Relaxed structures from a DFT study of interstitial F in a stack of amorphous Al2O3 between TaN(001) electrodes with 4.8 more O per nm²

They can include metastable forms and reference structures, such as a clean host or a free molecule. Learned potentials proposed many of the starting structures, and made any amorphous part.

A periodic cell (Al74FN65O123Ta65), relaxed in r2SCAN:
328
Lattice="11.2093 0 0 0 11.2093 0 0.498 0.6534 28.3626" pbc="T T T"
N 0.639 0.167 0.086
Ta 2.843 0.566 0.102
N 9.159 1.952 0.132
N 2.33 2.778 0.094
N 6.639 3.672 0.087
N 10.808 4.528 0.081
N 3.868 5.379 0.064
N 8.264 6.152 0.056
N 5.541 7.948 0.055
Ta 7.71 8.358 0.086
Ta 0.949 9.155 0.104
N 3.102 9.638 0.074
Ta 5.27 10.154 0.121
N 7.465 10.595 0.119
Ta 9.66 10.963 0.207
N 4.535 3.138 2.015
N 5.929 5.837 2
Ta 1.276 7.216 2.008
Ta 4.862 0.928 2.124
N 0.276 2.351 2.094
N 1.707 5.043 2.083
Ta 0.338 0.227 2.201
N 2.621 0.68 2.234
N 7.032 1.54 2.211
N 10.348 6.648 2.237
Ta 5.775 7.95 2.201
Ta 10.092 8.897 2.161
Ta 9.285 1.925 2.308
Ta 2.378 2.916 2.29
Ta 6.534 3.813 2.274
N 8.702 4.078 2.276
Ta 10.885 4.388 2.293
Ta 3.844 5.264 2.252
Ta 8.12 6.213 2.258
N 3.508 7.499 2.254
N 7.979 8.415 2.305
Ta 3.006 9.63 2.254
Ta 7.214 10.5 2.257
N 0.933 9.369 2.421
N 5.097 9.964 2.425
N 9.383 10.963 2.419
Ta 4.251 3.256 4.237
Ta 2.678 0.759 4.326
Ta 11.177 2.311 4.306
Ta 1.833 4.868 4.328
Ta 6.187 5.782 4.26
N 1.351 7.002 4.27
N 6.426 3.532 4.42
N 10.766 4.519 4.429
N 3.985 5.494 4.393
Ta 7.675 8.403 4.407
N 9.97 8.861 4.429
N 3.168 9.85 4.419
N 7.566 10.5 4.404
N 0.613 0.141 4.463
N 4.782 1.071 4.455
Ta 6.908 1.333 4.467
N 8.966 2.048 4.466
N 8.338 6.378 4.477
Ta 3.377 7.646 4.513
N 5.559 7.899 4.468
N 2.093 2.768 4.578
Ta 8.528 4.219 4.598
Ta 10.476 6.724 4.644
Ta 1.034 9.165 4.616
Ta 5.346 10.097 4.613
Ta 9.66 11.106 4.567
N 4.435 3.21 6.441
Ta 3.876 5.192 6.544
N 5.985 5.866 6.518
N 7.019 1.536 6.589
Ta 9.248 1.762 6.639
N 11.288 2.477 6.581
Ta 6.607 3.793 6.589
Ta 10.833 4.656 6.591
N 1.734 5.038 6.558
Ta 1.191 7.154 6.628
Ta 10.097 8.743 6.612
Ta 2.974 9.603 6.574
Ta 7.171 10.489 6.566
Ta 0.324 0.273 6.68
N 2.586 0.635 6.651
N 8.782 3.951 6.737
Ta 8.103 6.096 6.662
Ta 5.568 8.052 6.745
N 7.827 8.357 6.692
N 9.363 10.784 6.66
Ta 4.809 1.181 6.836
Ta 2.22 2.854 6.789
N 3.408 7.431 6.763
N 0.89 9.377 6.847
N 5.016 10.223 6.806
N 10.219 6.665 6.879
N 3.979 5.316 8.579
N 2.981 9.672 8.735
N 7.309 10.546 8.718
Ta 6.797 1.508 8.766
N 9.078 1.919 8.76
Ta 4.343 3.158 8.772
N 6.432 3.762 8.816
N 10.812 4.535 8.754
Ta 1.786 4.771 8.775
N 1.349 7.064 8.82
N 9.944 8.825 8.801
Ta 9.634 11.07 8.755
Ta 11.306 2.428 8.931
Ta 8.556 4.093 8.897
N 8.074 6.208 8.901
Ta 5.185 9.966 8.949
N 0.482 11.41 8.88
Ta 2.499 0.71 8.978
N 4.679 0.926 9.016
N 2.212 2.741 9.029
Ta 3.631 7.581 8.961
N 5.743 7.819 9.004
Ta 7.744 8.38 9.027
Ta 10.431 6.708 9.095
Ta 0.86 9.148 9.133
Ta 5.88 5.707 9.636
O 4.25 6.412 10.625
O 8.833 3.959 10.749
O 6.635 1.366 10.776
O 11.251 2.333 10.814
O 4.23 2.945 10.843
O 8.008 8.758 10.838
O 2.736 0.675 10.906
O 1.833 4.849 10.878
O 10.566 6.422 10.939
F 3.239 8.437 10.948
O 0.794 9.289 10.925
O 5.005 10.316 10.934
O 9.682 11.153 10.866
Al 4.72 1.06 11.011
O 6.348 5.139 11.293
Al 2.913 3.691 11.791
Al 8.913 9.868 11.834
Al 10.656 1.083 11.861
Al 0.701 5.83 11.89
Al 7.727 1.549 12.142
Al 3.441 6.7 12.184
Al 9.634 3.887 12.287
Al 4.165 9.473 12.288
O 1.652 7.18 12.548
O 9.376 2.131 12.607
Al 0.97 9.076 12.709
Al 2.462 0.722 12.798
O 4.405 1.029 12.775
O 10.196 9.176 12.812
O 7.937 11.085 12.784
O 2.094 2.61 12.929
O 6.667 2.755 12.95
O 11.221 4.508 12.929
Al 6.764 4.559 12.88
O 3.502 5.014 12.879
O 4.532 7.817 12.947
O 2.585 9.995 12.868
O 0.567 0.345 13.017
O 7.075 7.075 13.211
O 8.493 4.828 13.251
Al 5.454 1.874 13.909
Al 6.012 8.29 13.867
O 5.151 9.913 13.896
Al 8.454 6.43 14.005
Al 0.803 3.546 14.285
O 5.784 4.85 14.313
O 10.056 7.057 14.448
Al 4.002 4.54 14.541
O 7.95 9.113 14.547
Al 9.971 8.947 14.577
O 0.622 9.207 14.638
Al 7.947 10.946 14.569
O 2.689 0.44 14.786
O 6.643 0.951 14.867
O 4.288 2.739 14.877
Al 0.411 11.489 14.89
O 9.747 11.044 14.974
O 0.791 2.011 15.11
Al 3.906 10.364 15.118
O 2.293 4.113 15.196
Al 2.644 2.152 15.521
O 10.655 4.202 15.551
Al 6.054 6.017 15.608
O 4.037 6.102 15.621
O 7.833 6.271 15.627
Al 10.796 5.955 15.665
O 5.844 7.892 15.658
O 1.277 6.498 15.789
O 3.163 8.854 15.787
Al 1.498 8.293 15.884
Al 7.692 8.73 16.305
O 9.622 8.991 16.475
Al 6.339 0.654 16.602
Al 2.569 5.325 16.649
Al 4.257 7.737 16.65
O 7.67 10.616 16.578
O 4.793 10.988 16.586
O 0.379 11.106 16.688
Al 9.748 3.421 16.944
Al 9.718 10.984 16.907
O 8.136 4.06 17.056
O 9.646 1.673 17.244
O 9.947 6.306 17.17
O 2.556 1.85 17.277
O 6.112 5.473 17.285
O 3.98 4.234 17.357
Al 8.102 5.898 17.478
O 0.862 8.357 17.538
O 6.303 2.024 17.557
O 7.604 7.688 17.7
Al 10.351 7.921 17.717
Al 6.541 3.688 17.812
O 1.553 4.307 17.773
Al 1.554 0.473 17.903
O 3.164 6.818 17.884
O 4.969 8.764 18.007
Al 4.304 10.418 18.263
Al 2.983 3.241 18.434
O 2.607 10.414 18.375
O 10.205 3.868 18.67
Al 4.675 5.346 18.678
O 9.595 10.892 18.766
Al 1.857 7.651 18.872
Al 6.357 8.063 18.881
Al 10.006 1.44 18.986
Al 0.497 4.706 19.054
O 0.565 1.284 19.235
O 8.092 5.482 19.273
O 0.602 6.419 19.347
O 9.889 8.217 19.321
O 5.851 4.123 19.39
O 5.604 6.679 19.576
O 3.325 4.643 19.709
O 7.261 9.303 19.665
O 5.109 11.152 19.659
O 3.096 1.996 19.885
Al 9.013 9.665 20.011
Al 9.028 4.231 20.165
O 9.224 2.295 20.362
O 0.942 3.783 20.522
Al 6.609 5.462 20.513
O 1.575 8.401 20.45
Al 1.452 2.077 20.556
Al 11.042 7.631 20.595
Al 6.455 10.504 20.746
Al 4.377 1.153 20.994
O 8.183 10.966 21.076
O 10.071 5.309 21.264
O 7.613 4.229 21.371
Al 3.672 4.35 21.384
O 10 9.015 21.485
Al 8.717 1.268 21.712
O 4.979 5.494 21.71
O 5.924 0.657 21.835
O 7.694 6.832 21.81
O 5.879 9.14 21.853
Al 0.606 4.902 21.963
O 3.535 11.05 21.98
O 4.241 2.784 22.072
O 0.576 6.822 22.087
O 1.381 1.427 22.168
Al 1.751 8.179 22.32
O 10.154 0.597 22.55
O 2.36 4.929 22.526
Al 9.091 6.097 22.58
O 3.529 8.142 22.593
O 1.076 9.843 22.668
Al 10.52 10.064 22.745
Al 6.885 8.005 22.819
Al 4.463 9.724 22.799
O 7.719 2.056 22.947
Al 4.38 6.599 22.929
O 11.151 3.557 22.975
Al 7.448 3.785 23.036
Al 2.11 11.217 23.007
Al 11.188 1.849 23.31
Al 6.505 0.779 23.513
O 8.775 4.732 23.696
Al 4.544 3.033 23.829
O 5.836 7.012 23.817
O 9.797 7.155 23.875
O 5.99 4.116 23.962
O 7.795 8.823 24.057
O 5.605 10.335 24.075
O 1.579 7.832 24.331
O 5.138 1.514 24.424
O 3.879 5.711 24.376
O 3.174 10.318 24.363
O 1.066 0.811 24.535
O 2.883 3.175 24.548
Al 2.302 4.913 24.49
O 10.33 9.775 24.494
O 9.981 2.307 24.636
Al 10.229 4.087 24.555
O 0.482 5.244 24.589
O 7.783 11.424 24.68
Al 11.335 6.938 24.755
Al 5.549 5.552 25.06
Al 9.224 8.414 25.093
Al 2.488 8.939 25.348
Al 6.99 9.928 25.277
Al 4.508 11.297 25.332
Al 8.866 1.308 25.52
Al 2.073 1.998 25.562
Al 11.299 10.781 25.566
O 9.542 4.568 26.226
O 10.562 7.567 26.242
O 5.006 4.203 26.322
O 2.271 5.363 26.307
O 6.512 6.358 26.327
O 3.801 8.336 26.318
O 3.294 1.032 26.36
O 0.854 2.84 26.443
O 8.179 9.114 26.429
O 1.347 9.873 26.36
O 7.738 2.215 26.479
O 5.749 10.661 26.464
O 10.088 11.628 26.48
Ta 9.299 4.656 27.996
Ta 4.915 3.898 28.104
Ta 2.249 5.536 28.086
N 1.775 7.633 28.125
N 5.378 1.778 28.234
Ta 6.68 6.529 28.151
Ta 3.842 8.169 28.211
Ta 7.414 2.133 28.296
Ta 0.553 2.989 28.295
Ta 10.897 7.476 28.31
N 10.399 9.49 28.357

A periodic cell (Al74FN65O123Ta65), relaxed in r2SCAN:
328
Lattice="11.2093 0 0 0 11.2093 0 0.498 0.6534 28.3626" pbc="T T T"
N 8.273 6.137 0.009
N 9.899 8.828 0.018
N 3.104 9.617 0.022
N 0.638 0.16 0.092
Ta 2.84 0.528 0.116
N 9.168 1.948 0.129
N 2.333 2.773 0.105
N 6.635 3.66 0.083
N 10.807 4.526 0.072
N 3.867 5.361 0.064
Ta 7.698 8.36 0.081
Ta 0.939 9.141 0.103
Ta 5.28 10.117 0.101
N 7.484 10.603 0.081
Ta 9.67 10.973 0.201
N 4.538 3.123 2.033
N 5.934 5.815 1.984
Ta 1.268 7.214 1.999
Ta 4.87 0.919 2.146
N 0.279 2.337 2.1
N 1.708 5.044 2.077
Ta 5.797 7.927 2.119
Ta 0.351 0.211 2.22
N 2.62 0.69 2.241
N 7.04 1.521 2.202
N 8.701 4.082 2.248
Ta 8.113 6.25 2.198
N 10.348 6.642 2.225
N 3.501 7.49 2.223
Ta 10.102 8.884 2.183
Ta 3.048 9.655 2.207
Ta 7.21 10.467 2.198
Ta 9.285 1.921 2.305
Ta 2.378 2.923 2.295
Ta 6.543 3.793 2.277
Ta 10.886 4.382 2.284
Ta 3.85 5.26 2.258
N 7.983 8.421 2.346
N 0.97 9.363 2.413
N 5.122 9.947 2.43
N 9.378 10.953 2.387
Ta 6.18 5.752 4.238
Ta 2.685 0.757 4.315
Ta 11.183 2.309 4.313
Ta 4.259 3.235 4.261
Ta 1.843 4.874 4.313
N 1.386 7.01 4.254
N 5.585 7.864 4.305
N 6.433 3.507 4.424
N 10.769 4.521 4.413
N 8.334 6.375 4.416
N 9.975 8.869 4.427
N 3.147 9.842 4.404
N 7.524 10.481 4.369
N 0.605 0.131 4.49
N 4.788 1.057 4.473
Ta 6.925 1.324 4.473
N 8.972 2.05 4.465
N 3.98 5.459 4.465
Ta 3.437 7.628 4.524
Ta 7.671 8.393 4.494
Ta 9.647 11.095 4.508
N 2.099 2.773 4.581
Ta 8.532 4.226 4.57
Ta 10.488 6.73 4.608
Ta 1.038 9.153 4.622
Ta 5.309 10.076 4.617
N 4.465 3.182 6.473
N 1.755 5.033 6.548
N 5.992 5.861 6.507
Ta 5.59 8.035 6.544
N 7.037 1.564 6.585
Ta 9.264 1.763 6.636
N 11.303 2.49 6.567
Ta 6.622 3.793 6.561
Ta 10.862 4.648 6.576
Ta 8.122 6.1 6.62
Ta 1.186 7.142 6.568
Ta 10.059 8.743 6.617
Ta 2.969 9.592 6.58
Ta 7.171 10.523 6.568
N 9.366 10.789 6.624
Ta 0.332 0.275 6.705
N 2.599 0.62 6.668
N 8.803 3.951 6.711
Ta 3.895 5.191 6.675
N 3.419 7.416 6.704
N 7.806 8.367 6.721
Ta 4.839 1.118 6.827
Ta 2.248 2.852 6.781
N 10.229 6.659 6.846
N 0.873 9.354 6.847
N 5.022 10.145 6.89
N 10.827 4.53 8.727
N 5.576 7.858 8.693
N 7.331 10.516 8.735
Ta 9.664 11.054 8.749
Ta 6.803 1.459 8.758
N 9.085 1.915 8.757
Ta 4.37 3.176 8.779
N 6.474 3.667 8.79
Ta 1.79 4.761 8.777
N 4.098 5.356 8.794
N 8.106 6.223 8.808
N 1.322 7.03 8.762
N 9.895 8.81 8.796
N 3.002 9.63 8.786
Ta 11.313 2.4 8.909
Ta 8.582 4.069 8.872
Ta 3.494 7.542 8.898
N 0.49 11.37 8.921
Ta 2.469 0.709 8.961
N 4.67 0.944 9.024
N 2.226 2.739 9.016
Ta 10.446 6.724 9.048
Ta 5.238 9.983 9.014
Ta 0.874 9.127 9.128
Ta 7.625 8.418 9.216
Ta 6.114 5.649 9.555
O 8.797 3.984 10.74
F 6.631 7.231 10.722
O 3.466 7.275 10.721
O 6.619 1.349 10.79
O 11.266 2.416 10.807
O 2.744 0.693 10.911
O 4.201 2.945 10.863
O 1.817 4.874 10.894
O 10.565 6.432 10.907
O 8.14 8.951 10.904
O 0.859 9.202 10.929
O 9.751 11.242 10.884
Al 4.686 1.116 11.002
O 4.97 10.258 10.957
O 6.029 4.98 11.258
Al 2.897 3.729 11.79
Al 10.697 1.176 11.864
Al 0.679 5.862 11.889
Al 9.017 10.009 11.895
Al 7.732 1.6 12.137
Al 9.626 3.928 12.263
Al 3.322 6.796 12.39
Al 4.268 9.649 12.465
O 9.388 2.183 12.611
O 1.563 7.215 12.687
Al 0.963 9.085 12.722
Al 2.448 0.736 12.768
O 4.42 0.96 12.781
Al 6.7 4.613 12.846
O 10.244 9.217 12.85
O 2.594 9.979 12.807
O 7.967 11.155 12.825
O 2.104 2.628 12.932
O 6.653 2.776 12.95
O 11.206 4.541 12.94
O 3.49 5.075 12.887
O 0.583 0.366 13.01
O 4.526 7.922 12.955
O 8.454 4.856 13.2
O 6.977 6.968 13.311
Al 5.457 1.878 13.906
Al 6.037 8.3 13.927
Al 8.442 6.413 14.029
O 5.182 9.953 14.027
Al 0.778 3.563 14.294
O 5.764 4.809 14.338
O 10.037 7.078 14.456
O 7.895 9.111 14.54
Al 3.989 4.533 14.556
Al 9.986 8.971 14.605
Al 7.935 10.966 14.598
O 0.641 9.26 14.676
O 2.665 0.416 14.799
O 6.634 0.977 14.9
O 4.256 2.72 14.857
Al 0.446 11.468 14.897
O 9.746 11.024 14.988
O 0.78 2.013 15.1
O 2.277 4.124 15.196
Al 3.905 10.396 15.231
Al 2.619 2.155 15.515
O 10.647 4.216 15.554
Al 6.061 6.007 15.601
O 4.022 6.116 15.611
Al 10.79 5.971 15.67
O 7.843 6.251 15.652
O 5.843 7.886 15.7
O 1.269 6.518 15.797
O 3.17 8.863 15.819
Al 1.5 8.31 15.91
Al 7.688 8.741 16.325
O 9.611 8.988 16.48
Al 6.346 0.675 16.635
O 7.666 10.623 16.581
Al 2.558 5.336 16.656
Al 4.26 7.731 16.677
O 4.793 11.025 16.655
O 0.381 11.119 16.702
Al 9.73 11 16.918
Al 9.748 3.429 16.952
O 8.139 4.064 17.066
O 9.646 1.68 17.246
O 9.949 6.309 17.181
O 2.544 1.859 17.273
O 6.103 5.472 17.288
O 3.967 4.243 17.351
Al 8.101 5.901 17.491
O 6.324 2.034 17.601
O 0.855 8.37 17.555
O 7.603 7.691 17.714
Al 10.347 7.922 17.731
Al 6.556 3.699 17.837
O 1.542 4.316 17.775
Al 1.551 0.487 17.921
O 3.154 6.822 17.889
O 4.962 8.771 18.03
Al 4.299 10.42 18.31
Al 2.975 3.249 18.435
O 2.601 10.422 18.384
O 10.203 3.865 18.678
Al 4.676 5.345 18.682
O 9.595 10.901 18.771
Al 1.85 7.652 18.885
Al 6.358 8.069 18.898
Al 10.003 1.454 18.994
Al 0.491 4.711 19.063
O 0.56 1.295 19.246
O 8.085 5.477 19.279
O 9.88 8.223 19.33
O 5.844 4.128 19.402
O 0.591 6.425 19.35
O 5.601 6.682 19.579
O 3.321 4.647 19.708
O 7.26 9.319 19.666
O 5.108 11.164 19.682
O 3.092 2.001 19.883
Al 9.012 9.675 20.019
Al 9.022 4.232 20.177
O 9.217 2.302 20.369
O 0.942 3.79 20.527
Al 6.602 5.469 20.53
O 1.571 8.406 20.457
Al 1.453 2.086 20.565
Al 11.037 7.638 20.605
Al 6.457 10.514 20.76
Al 4.378 1.166 21.009
O 8.186 10.973 21.084
O 10.066 5.312 21.267
O 7.607 4.231 21.379
Al 3.667 4.356 21.386
O 10 9.021 21.488
Al 8.719 1.273 21.723
O 4.975 5.499 21.711
O 5.929 0.67 21.844
O 7.685 6.83 21.804
O 5.873 9.143 21.847
Al 0.603 4.907 21.974
O 3.537 11.057 21.984
O 4.237 2.79 22.073
O 0.573 6.825 22.089
O 1.386 1.433 22.174
Al 1.749 8.18 22.329
O 10.159 0.602 22.549
O 2.357 4.933 22.527
Al 9.083 6.097 22.583
O 3.528 8.143 22.59
O 1.077 9.849 22.666
Al 10.522 10.07 22.748
Al 6.88 8.008 22.815
Al 4.46 9.726 22.802
Al 4.377 6.603 22.933
O 7.724 2.06 22.957
O 11.144 3.557 22.973
Al 7.447 3.785 23.044
Al 2.111 11.22 23.012
Al 11.192 1.851 23.317
Al 6.508 0.784 23.521
O 8.773 4.734 23.7
Al 4.54 3.034 23.834
O 5.833 7.017 23.815
O 9.794 7.153 23.872
O 5.986 4.115 23.961
O 7.804 8.833 24.032
O 5.609 10.339 24.069
O 1.578 7.833 24.319
O 5.136 1.516 24.424
O 3.88 5.706 24.375
O 3.177 10.313 24.361
O 1.07 0.81 24.537
O 2.878 3.173 24.544
Al 2.302 4.911 24.496
O 10.332 9.775 24.492
O 9.985 2.305 24.641
Al 10.227 4.086 24.56
O 0.482 5.245 24.581
Al 11.335 6.939 24.748
O 7.79 11.426 24.679
Al 5.548 5.545 25.06
Al 9.222 8.414 25.086
Al 2.487 8.934 25.344
Al 6.998 9.925 25.268
Al 4.508 11.297 25.332
Al 8.868 1.309 25.526
Al 2.079 1.996 25.568
Al 11.303 10.777 25.565
O 9.547 4.563 26.226
O 10.575 7.571 26.235
O 4.996 4.185 26.321
O 2.271 5.357 26.307
O 6.528 6.331 26.311
O 3.799 8.309 26.294
O 3.298 1.028 26.36
O 0.86 2.835 26.448
O 8.178 9.105 26.406
O 1.345 9.865 26.356
O 5.759 10.663 26.448
O 7.738 2.224 26.473
O 10.097 11.627 26.481
Ta 9.297 4.657 27.996
Ta 4.911 3.899 28.105
Ta 2.251 5.529 28.087
Ta 6.685 6.507 28.14
N 1.785 7.627 28.127
Ta 3.865 8.17 28.191
N 5.379 1.758 28.261
Ta 7.412 2.129 28.291
Ta 0.568 2.984 28.303
Ta 10.9 7.461 28.296
N 6.011 8.571 28.342

A periodic cell (Al74FN65O123Ta65), relaxed in r2SCAN:
328
Lattice="11.2093 0 0 0 11.2093 0 0.498 0.6534 28.3626" pbc="T T T"
N 8.269 6.131 0.047
N 5.525 7.914 0.025
N 0.649 0.145 0.084
Ta 2.851 0.553 0.104
N 9.167 1.938 0.126
N 2.338 2.749 0.105
N 6.635 3.653 0.095
N 10.811 4.504 0.086
N 3.874 5.346 0.078
Ta 7.706 8.34 0.086
Ta 0.945 9.13 0.102
N 3.104 9.621 0.096
Ta 5.277 10.122 0.11
N 7.474 10.577 0.106
Ta 9.673 10.946 0.196
N 4.535 3.103 2.034
N 5.935 5.815 2.019
Ta 1.274 7.2 2.01
Ta 4.879 0.89 2.115
N 0.279 2.342 2.094
N 1.704 5.014 2.103
Ta 0.338 0.226 2.197
N 2.637 0.637 2.24
N 7.043 1.516 2.202
Ta 8.119 6.211 2.249
N 10.349 6.613 2.239
N 3.518 7.449 2.227
Ta 5.792 7.934 2.158
Ta 10.08 8.843 2.153
Ta 7.216 10.463 2.239
Ta 9.29 1.894 2.3
Ta 2.389 2.888 2.301
Ta 6.527 3.78 2.285
N 8.703 4.057 2.272
Ta 10.881 4.367 2.292
Ta 3.845 5.243 2.274
N 7.978 8.396 2.344
Ta 2.982 9.543 2.275
N 0.905 9.36 2.407
N 5.088 9.933 2.409
N 9.393 10.922 2.401
Ta 2.663 0.765 4.332
Ta 11.181 2.29 4.307
Ta 4.26 3.225 4.258
Ta 1.829 4.857 4.348
Ta 6.184 5.733 4.273
N 1.349 6.976 4.256
N 0.612 0.111 4.443
N 4.778 1.036 4.435
Ta 6.905 1.305 4.45
N 8.965 2.026 4.44
N 6.436 3.49 4.447
N 10.762 4.485 4.436
N 5.559 7.854 4.389
N 9.966 8.83 4.421
N 3.149 9.834 4.419
N 7.551 10.473 4.387
N 3.977 5.445 4.463
N 8.321 6.351 4.49
Ta 3.388 7.606 4.492
Ta 7.668 8.382 4.483
Ta 9.655 11.071 4.545
N 2.098 2.773 4.592
Ta 8.518 4.195 4.562
Ta 10.468 6.685 4.632
Ta 1.023 9.133 4.599
Ta 5.322 10.066 4.597
N 7.017 1.509 6.546
N 4.452 3.183 6.458
Ta 0.316 0.233 6.643
N 2.573 0.599 6.63
Ta 9.261 1.72 6.594
N 11.293 2.449 6.588
Ta 6.605 3.757 6.619
Ta 10.802 4.639 6.611
N 1.726 4.999 6.617
Ta 3.877 5.175 6.64
N 5.989 5.842 6.577
Ta 1.183 7.125 6.581
Ta 5.595 8.023 6.637
Ta 10.077 8.726 6.603
Ta 2.966 9.563 6.561
Ta 7.156 10.482 6.554
N 9.344 10.754 6.646
N 8.791 3.893 6.688
Ta 8.145 6.05 6.686
N 3.416 7.403 6.688
N 7.824 8.322 6.713
Ta 4.789 1.14 6.78
Ta 2.235 2.826 6.812
N 0.879 9.336 6.832
N 5.003 10.172 6.824
N 10.226 6.658 6.88
Ta 6.752 1.457 8.712
N 9.068 1.856 8.698
N 7.279 10.53 8.706
Ta 9.627 11.027 8.742
Ta 4.234 3.19 8.773
N 6.333 3.627 8.806
Ta 8.461 3.969 8.828
N 10.762 4.514 8.798
N 3.983 5.362 8.761
N 1.305 7.046 8.764
N 9.92 8.821 8.795
N 2.975 9.642 8.758
N 0.462 11.373 8.828
Ta 2.464 0.725 8.931
Ta 11.286 2.383 8.944
Ta 1.709 4.794 8.868
N 8.145 6.197 8.918
Ta 3.51 7.531 8.926
N 5.651 7.783 8.926
N 4.631 0.946 8.958
Ta 7.67 8.418 9.016
Ta 5.151 9.933 8.968
N 2.143 2.771 9.069
Ta 0.872 9.145 9.132
Ta 10.42 6.756 9.151
Ta 6.107 5.632 9.372
O 6.503 1.299 10.713
O 3.411 7.312 10.73
O 11.247 2.137 10.77
O 4.177 2.998 10.846
O 8.305 3.406 10.791
O 7.947 8.782 10.818
O 9.647 11.15 10.834
O 2.745 0.695 10.866
O 1.798 4.962 10.935
O 0.846 9.321 10.912
O 4.939 10.232 10.9
Al 4.645 1.12 10.965
O 10.612 6.738 10.965
O 6.1 5.364 11.163
F 10.719 4.436 11.513
Al 2.864 3.773 11.805
Al 8.829 9.912 11.823
Al 10.613 1.029 11.923
Al 7.715 1.726 11.91
Al 9.326 3.794 12.148
Al 0.571 5.89 12.077
Al 3.255 6.851 12.41
Al 4.261 9.67 12.444
O 4.425 0.964 12.734
O 9.388 2.113 12.689
Al 6.635 4.649 12.727
O 1.539 7.347 12.678
Al 0.941 9.175 12.719
O 7.885 11.202 12.699
Al 2.451 0.762 12.764
O 6.601 2.829 12.844
O 10.146 9.294 12.81
O 2.599 10.023 12.782
O 2.116 2.614 12.88
O 3.466 5.118 12.881
O 4.513 7.943 12.936
O 0.584 0.304 13.023
O 8.391 4.939 13.053
O 7.085 7.22 13.155
O 0.288 5.101 13.662
Al 5.477 1.88 13.844
Al 6.022 8.351 13.916
Al 8.406 6.484 13.957
O 5.181 9.989 13.996
O 5.74 4.934 14.214
O 9.969 7.176 14.415
Al 0.756 3.644 14.533
Al 3.986 4.557 14.527
Al 7.975 11.084 14.478
Al 9.944 9.018 14.576
O 7.896 9.251 14.584
O 0.607 9.295 14.658
O 2.725 0.44 14.78
O 4.315 2.752 14.809
O 6.667 1.033 14.875
Al 0.428 11.488 14.909
O 9.742 11.121 14.973
O 0.842 2.006 15.093
Al 3.925 10.405 15.222
O 2.352 4.077 15.284
Al 10.857 5.919 15.414
Al 2.684 2.156 15.511
O 7.805 6.151 15.548
Al 6.037 6.019 15.59
O 4.019 6.097 15.621
O 5.81 7.872 15.637
O 10.635 4.145 15.721
O 1.307 6.529 15.821
O 3.167 8.875 15.799
Al 1.491 8.315 15.875
Al 7.752 8.921 16.363
O 9.635 9.071 16.482
Al 6.363 0.735 16.618
Al 4.265 7.738 16.649
O 4.835 11.03 16.631
Al 2.589 5.34 16.674
O 7.707 10.732 16.677
O 0.381 11.152 16.707
Al 9.721 11.04 16.933
Al 9.703 3.44 17.045
O 9.959 6.333 17.016
O 8.095 4.068 17.119
O 9.638 1.693 17.319
O 2.601 1.852 17.274
O 6.1 5.544 17.289
O 4.037 4.247 17.395
Al 8.132 5.923 17.412
O 0.871 8.397 17.533
O 6.229 2.087 17.583
O 7.618 7.728 17.62
Al 10.367 7.897 17.666
Al 6.476 3.752 17.822
O 1.599 4.296 17.798
Al 1.577 0.495 17.91
O 3.194 6.826 17.908
O 4.992 8.782 17.99
Al 4.332 10.43 18.284
Al 3.025 3.245 18.44
O 2.633 10.43 18.371
O 10.209 3.927 18.719
Al 4.664 5.409 18.713
Al 6.39 8.068 18.842
O 9.641 10.887 18.801
Al 1.861 7.679 18.855
Al 10.031 1.422 19.039
Al 0.53 4.717 19.056
O 0.596 1.304 19.249
O 8.114 5.562 19.263
O 0.619 6.431 19.323
O 9.903 8.2 19.287
O 5.858 4.193 19.42
O 5.613 6.734 19.6
O 3.329 4.667 19.732
O 7.285 9.302 19.651
O 5.132 11.157 19.677
O 3.126 2.01 19.895
Al 9.04 9.647 20.001
Al 9.039 4.286 20.152
O 9.245 2.305 20.385
O 1.581 8.413 20.44
O 0.96 3.8 20.535
Al 6.64 5.517 20.509
Al 1.481 2.102 20.564
Al 11.047 7.61 20.575
Al 6.481 10.499 20.746
Al 4.403 1.162 20.999
O 8.205 10.954 21.087
O 10.088 5.35 21.267
O 7.636 4.262 21.364
Al 3.699 4.365 21.395
O 10.019 8.997 21.473
Al 8.727 1.267 21.715
O 4.992 5.52 21.729
O 5.947 0.658 21.841
O 7.697 6.842 21.815
O 5.892 9.146 21.851
Al 0.625 4.914 21.968
O 3.55 11.063 21.985
O 4.268 2.794 22.078
O 0.611 6.825 22.081
O 1.397 1.441 22.174
Al 1.765 8.193 22.291
O 2.377 4.925 22.546
O 10.167 0.596 22.555
Al 9.095 6.106 22.581
O 3.538 8.157 22.596
O 1.087 9.851 22.662
Al 10.529 10.059 22.732
Al 6.888 8.013 22.819
Al 4.478 9.734 22.791
Al 4.383 6.616 22.943
O 7.732 2.066 22.95
O 11.157 3.568 22.975
Al 7.458 3.796 23.021
Al 2.12 11.224 23.004
Al 11.198 1.857 23.305
Al 6.521 0.785 23.516
O 8.782 4.741 23.698
Al 4.561 3.034 23.834
O 5.842 7.029 23.833
O 9.81 7.157 23.873
O 6.005 4.121 23.963
O 7.811 8.831 24.045
O 5.616 10.338 24.074
O 1.592 7.836 24.332
O 5.155 1.516 24.432
O 3.889 5.721 24.393
O 3.184 10.324 24.367
O 1.077 0.811 24.535
Al 10.237 4.092 24.549
Al 2.316 4.91 24.488
O 10.344 9.768 24.487
O 9.995 2.312 24.638
O 2.901 3.172 24.554
O 0.494 5.246 24.599
Al 11.351 6.942 24.743
O 7.794 11.425 24.683
Al 5.563 5.553 25.054
Al 9.233 8.415 25.085
Al 2.499 8.941 25.342
Al 7.001 9.923 25.271
Al 4.519 11.296 25.327
Al 8.879 1.311 25.516
Al 2.088 1.991 25.558
Al 11.312 10.777 25.556
O 9.547 4.564 26.228
O 10.576 7.56 26.24
O 5.012 4.185 26.322
O 2.284 5.337 26.317
O 6.527 6.333 26.333
O 3.801 8.327 26.323
O 3.305 1.024 26.367
O 0.867 2.826 26.444
O 8.181 9.097 26.422
O 1.355 9.867 26.361
O 7.75 2.212 26.48
O 5.754 10.649 26.46
O 10.1 11.621 26.472
Ta 9.3 4.644 27.995
Ta 4.927 3.88 28.098
Ta 2.256 5.509 28.091
N 1.779 7.601 28.139
N 5.39 1.755 28.235
Ta 6.678 6.498 28.157
Ta 3.858 8.145 28.211
Ta 7.423 2.107 28.296
Ta 0.56 2.96 28.292
Ta 10.891 7.46 28.289
N 10.399 9.472 28.348
